Relaxed surfaces of TaLi3Se4 (P-43m)

Miller indices refer to the conventional cell with roughly a = 6.1 Å. A slab's termination, or an adsorbate's site, needn't be the most stable one. Unless it was free, the lattice is the bulk crystal's, which may come from another functional.

A (100) slab (18 Li, 24 Se and 6 Ta atoms), relaxed in r2SCAN+rVV10:
48
Lattice="8.7458 0 0 0 8.7458 0 0 0 33.4527" pbc="T T F"
Li 0 0 7.696
Se 4.373 2.364 9.101
Se 4.373 6.382 9.101
Se 0 1.941 9.235
Se 0 6.805 9.235
Ta 4.373 4.373 10.391
Li 2.292 2.137 10.571
Li 6.454 2.137 10.571
Li 2.292 6.609 10.571
Li 6.454 6.609 10.571
Ta 0 0 10.661
Se 2.425 4.373 11.816
Se 6.321 4.373 11.816
Se 1.957 0 12.031
Se 6.789 0 12.031
Li 4.373 4.373 13.518
Li 0 0 13.739
Se 4.373 2.408 15.271
Se 4.373 6.338 15.271
Se 0 1.952 15.412
Se 0 6.794 15.412
Ta 4.373 4.373 16.645
Li 2.225 2.148 16.726
Li 6.521 2.148 16.726
Li 2.225 6.598 16.726
Li 6.521 6.598 16.726
Ta 0 0 16.808
Se 2.421 4.373 18.04
Se 6.325 4.373 18.04
Se 1.965 0 18.181
Se 6.78 0 18.181
Li 4.373 4.373 19.714
Li 0 0 19.934
Se 4.373 2.416 21.422
Se 4.373 6.33 21.422
Se 0 1.948 21.637
Se 0 6.798 21.637
Ta 4.373 4.373 22.792
Li 2.236 2.081 22.882
Li 6.51 2.081 22.882
Li 2.236 6.665 22.882
Li 6.51 6.665 22.882
Ta 0 0 23.062
Se 2.432 4.373 24.218
Se 6.314 4.373 24.218
Se 2.009 0 24.352
Se 6.736 0 24.352
Li 4.373 4.373 25.756

A (100) slab (9 Li, 12 Se and 3 Ta atoms), relaxed in r2SCAN+rVV10 with the first 11 atoms held:
24
Lattice="6.1842 0 0 0 6.1842 0 0 0 31.7456" pbc="T T F"
Li 0 0 11.927
Se 4.799 1.385 13.634
Se 1.385 4.799 13.634
Ta 0 0 15.019
Li 3.092 0 15.019
Li 0 3.092 15.019
Se 1.385 1.385 16.404
Se 4.799 4.799 16.404
Li 0 0 18.111
Se 4.799 1.385 19.818
Se 1.385 4.799 19.818
Se 4.791 1.393 7.568
Se 1.393 4.791 7.568
Ta 0 0 8.898
Li 3.092 0 8.913
Li 0 3.092 8.913
Se 1.39 1.39 10.305
Se 4.794 4.794 10.305
Ta 0 0 21.184
Li 3.092 0 21.187
Li 0 3.092 21.187
Se 1.387 1.387 22.632
Se 4.797 4.797 22.632
Li 0 0 24.106

A (110) slab (9 Li, 12 Se and 3 Ta atoms), relaxed in r2SCAN+rVV10:
24
Lattice="6.1842 0 0 0 8.7458 0 0 0 28.0188" pbc="T T F"
Se 1.456 4.781 7.743
Li 0.363 6.986 8.217
Se 4.842 2.402 9.422
Ta 0.009 4.354 9.599
Li 3.101 4.321 9.691
Se 4.779 6.306 9.838
Se 1.352 4.171 11.591
Li 6.003 2.086 11.723
Li 0.026 6.349 11.975
Se 1.272 8.649 12.052
Se 4.693 1.889 14.009
Se 4.68 6.719 14.009
Li 2.979 8.691 14.009
Ta 6.068 8.676 14.009
Li 0.026 6.349 16.043
Se 1.272 8.649 15.967
Li 6.003 2.086 16.296
Se 1.352 4.171 16.428
Se 4.779 6.306 18.181
Li 3.101 4.321 18.328
Ta 0.009 4.354 18.42
Se 4.842 2.402 18.597
Li 0.363 6.986 19.801
Se 1.456 4.781 20.275

A (310) slab (18 Li, 24 Se and 6 Ta atoms), relaxed in r2SCAN+rVV10 with the first 24 atoms held:
48
Lattice="6.1842 0 0 0 19.5563 0 0 0 29.3635" pbc="T T F"
Se 1.385 1.08 12.135
Ta 0 15.645 12.339
Li 3.092 15.645 12.339
Se 1.385 10.654 12.543
Se 4.799 17.397 13.215
Li 0 2.933 13.317
Li 0 12.712 13.317
Se 4.799 8.026 13.419
Se 1.385 14.769 14.091
Ta 0 9.778 14.295
Li 3.092 9.778 14.295
Se 1.385 4.787 14.498
Se 4.799 11.53 15.171
Li 0 6.845 15.273
Li 0 16.623 15.273
Se 4.799 2.159 15.374
Se 1.385 8.902 16.047
Ta 0 3.911 16.25
Li 3.092 3.911 16.25
Se 1.385 18.477 16.454
Se 4.799 5.663 17.126
Li 0 0.978 17.228
Li 0 10.756 17.228
Se 4.799 15.849 17.33
Li 0.447 0.581 7.815
Se 1.597 2.629 8.589
Se 4.858 0.271 9.527
Ta 0.109 2.028 10.359
Li 3.182 2.007 10.547
Se 1.356 16.526 10.602
Se 4.955 3.839 11.213
Li 0.017 18.573 11.431
Se 4.726 13.85 11.595
Li 5.922 5.773 12.673
Li 3.082 12.765 13.399
Se 1.406 3.043 17.923
Li 3.087 17.602 18.217
Ta 6.179 17.616 18.241
Se 1.381 12.552 18.33
Se 4.789 19.377 19.024
Se 4.808 9.868 19.134
Li 0.003 14.656 19.177
Se 1.379 16.695 19.928
Li 3.113 11.646 20.046
Ta 0.02 11.625 20.102
Li 0.19 8.698 20.688
Se 4.831 13.317 20.994
Se 1.437 10.569 21.713
